Relaxed crystal structures

CsSn6Te8 (P-3), relaxed in r2SCAN+rVV10:
{"group": "P-3", "cell": {"a": 11.66, "c": 4.469}, "sites": [["Cs", "1a", 0, 0, 0], ["Sn", "6g", 0.1368, 0.4834, 0.2471], ["Te", "2d", "1/3", "2/3", 0.7482], ["Te", "6g", 0.0351, 0.6882, 0.2531]]}

CsSn6Te8 (C2/m), relaxed in r2SCAN+rVV10:
{"group": "C2/m", "cell": {"a": 33.44, "b": 4.409, "c": 7.374, "beta": 95.89}, "sites": [["Cs", "2a", 0, 0, 0], ["Sn", "4i", 0.2512, 0, 0.7525], ["Sn", "4i", 0.137, 0, 0.3767], ["Sn", "4i", 0.6334, 0, 0.8693], ["Te", "4i", 0.1953, 0, 0.0608], ["Te", "4i", 0.6964, 0, 0.5655], ["Te", "4i", 0.0846, 0, 0.6822], ["Te", "4i", 0.5868, 0, 0.1928]]}
